Relaxed surfaces of LaBN2 (P21)

Miller indices refer to the conventional cell with roughly a = 3.7 Å, b = 4.4 Å, c = 6.6 Å, beta = 100.3°. A slab's termination, or an adsorbate's site, needn't be the most stable one. Unless it was free, the lattice is the bulk crystal's, which may come from another functional.

A (100) slab (6 B, 6 La and 12 N atoms), relaxed in r2SCAN:
24
Lattice="4.3981 0 0 0 6.5885 0 0 0 26.004" pbc="T T F"
B 4.102 0.981 8.109
N 0.495 6.497 8.114
N 3.525 2.127 8.516
La 3.697 4.551 8.776
La 1.564 1.488 9.952
N 1.119 3.928 10.389
N 2.889 5.652 10.748
B 1.499 5.234 10.906
B 3.713 0.044 11.479
N 0.697 6.207 11.647
N 3.323 1.351 11.965
La 3.663 3.738 12.344
La 1.464 0.826 13.66
N 1.124 3.212 14.039
N 2.896 4.945 14.357
B 1.514 4.52 14.525
B 3.698 5.918 15.098
N 0.69 5.5 15.256
N 3.318 0.636 15.615
La 3.763 3.076 16.052
La 1.498 0.012 17.228
N 1.326 2.436 17.488
B 1.903 3.583 17.895
N 2.694 4.655 17.89

A (110) slab (16 B, 16 La and 32 N atoms), relaxed in r2SCAN with the first 28 atoms held:
64
Lattice="8.2153 0 0 -1.2697 9.1469 0 0 0 26.8387" pbc="T T F"
B 0.857 1.813 11.705
B 4.33 6.386 11.705
N 2.198 1.273 11.813
N 5.67 5.847 11.813
La 3.608 3.552 11.998
La 7.081 8.125 11.998
N 5.676 2.262 12.146
N 0.934 6.835 12.146
La 7.421 4.227 12.34
La 2.679 8.801 12.34
B 6.643 1.335 12.699
N -0.11 1.449 12.738
B 1.9 5.908 12.699
N 3.363 6.023 12.738
N 6.135 0.169 13.419
N 1.393 4.743 13.419
B 1.976 3.945 14.505
B 5.449 8.518 14.505
N 3.316 3.405 14.613
N 6.789 7.979 14.613
La 1.253 1.11 14.797
La 4.726 5.683 14.797
N 6.794 4.393 14.946
N 2.052 8.967 14.946
La 5.067 1.786 15.139
La 0.324 6.359 15.139
B -0.455 3.467 15.499
B 3.018 8.04 15.499
N 3.413 5.533 8.294
N 0.007 8.474 8.985
B 3.317 4.34 9.054
B 6.915 8.563 9.129
La 5.616 5.754 9.184
La 2.544 1.476 9.328
N 4.486 3.505 9.434
La 1.629 6.496 9.427
N 5.649 8.563 9.542
N -0.373 4.724 9.575
N 4.507 0.273 9.678
La 6.231 2.072 9.654
N 2.123 3.925 9.846
B 0.663 3.789 9.903
B 4.209 8.406 9.897
N 0.254 2.549 10.603
N 3.812 7.256 10.674
N 1.01 3.59 15.534
N 4.485 8.135 15.54
N 7.247 2.337 16.248
N 2.465 6.925 16.301
N 4.301 5.36 17.314
B 3.014 6.003 17.321
N 1.039 1.115 17.374
B 7.871 1.567 17.369
La 2.456 3.24 17.475
N 4.458 2.011 17.68
La 5.652 7.972 17.748
La 6.124 3.899 17.826
N -0.614 6.163 17.897
La 1.659 8.712 17.909
B 0.645 5.857 18.164
B 5.426 1.043 18.298
N 1.962 5.589 18.317
N 6.892 1.249 18.392
N 3.719 8.855 18.673

A (10-1) slab (6 B, 6 La and 12 N atoms), relaxed in r2SCAN:
24
Lattice="4.3981 0 0 0 6.9389 0 0 0 25.6876" pbc="T T F"
B 1.202 6.178 8.064
N 0.697 0.461 8.186
N 1.502 4.908 8.403
La 1.487 2.545 9.065
La 3.559 5.731 9.685
N 3.471 3.39 10.437
N 2.936 0.869 10.883
B 3.781 2.063 10.925
B 1.567 0.602 11.311
N 0.744 1.816 11.384
N 1.258 6.195 11.731
La 1.495 3.918 12.496
La 3.694 0.054 13.191
N 3.457 4.716 13.957
N 2.943 2.156 14.304
B 3.766 3.37 14.376
B 1.581 1.909 14.762
N 0.737 3.103 14.805
N 1.272 0.582 15.251
La 1.36 5.18 16.002
La 3.686 1.427 16.622
N 3.701 6.003 17.285
N 2.897 3.511 17.502
B 3.401 4.732 17.624

A (001) slab (4 B, 4 La and 8 N atoms), relaxed in r2SCAN:
16
Lattice="3.6924 0 0 0 4.3981 0 0 0 26.397" pbc="T T F"
N 2.029 1.065 7.892
La 0.242 3.844 8.083
B 2.292 1.537 9.222
N 2.013 2.923 9.628
N 2.926 0.72 10.29
B 2.604 3.743 10.7
La 0.986 1.501 11.874
N 2.795 3.394 12.094
N 0.976 1.195 14.303
La 2.785 3.701 14.523
B 1.168 1.544 15.697
N 0.846 2.919 16.107
N 1.759 0.723 16.769
B 1.48 3.736 17.175
La 3.53 1.645 18.314
N 1.743 3.264 18.505

A (11-1) slab (16 B, 16 La and 32 N atoms), relaxed in r2SCAN with the first 24 atoms held:
64
Lattice="6.9389 0 0 2.6479 11.1757 0 0 0 26.4918" pbc="T T F"
N 2.178 5.253 11.483
N 3.502 10.841 11.483
N 4.755 4.743 11.598
N 6.079 10.331 11.598
La 3.895 1.786 11.872
La 5.219 7.374 11.872
B 3.39 4.675 12.078
B 4.714 10.263 12.078
N 3.117 3.841 13.246
N 4.441 9.429 13.246
B 1.906 3.125 13.665
N 7.48 3.607 13.713
B 3.23 8.713 13.665
N 8.804 9.194 13.713
La 7.016 0.508 13.806
La 8.34 6.096 13.806
N 2.178 1.791 14.195
N 3.502 7.379 14.195
N 4.755 1.281 14.311
N 6.079 6.869 14.311
La 5.219 3.912 14.585
La 6.543 9.5 14.585
B 3.39 1.213 14.791
B 4.714 6.801 14.791
N 3.005 11.02 8.014
B 8.934 10.026 8.277
B 7.343 4.345 8.416
N 6.202 5.022 8.389
La 5.789 1.473 8.489
La 6.993 7.55 8.501
N 7.491 10.386 8.559
N 1.51 3.688 8.73
N 2.275 8.645 8.723
N 4.892 8.187 9.088
La 5.104 10.72 9.113
N 3.722 2.588 9.264
La 3.897 5.033 9.272
B 3.463 8.077 9.341
B 2.304 2.64 9.424
N 1.696 1.782 10.432
N 3.141 7.21 10.482
B 0.579 0.997 10.933
B 1.916 6.573 10.922
N 7.49 7.068 10.955
La 8.343 9.605 10.995
N 6.156 1.471 11.06
La 7.058 3.926 11.173
N 3.102 0.267 15.915
N 4.436 6.203 16.104
B 3.19 5.399 16.344
N 1.837 5.958 16.331
N 0.533 0.08 16.36
La 2.76 8.321 16.402
N 3.458 4.013 16.508
B 4.522 10.804 16.462
La 1.702 2.522 16.763
N 5.984 3.59 17.028
N 4.835 9.475 17.126
La 5.164 0.664 17.221
La 6.589 5.957 17.162
B 4.525 3.343 17.328
N 7.383 8.773 17.253
B 6.111 9.106 17.338
N 3.964 2.257 18.088
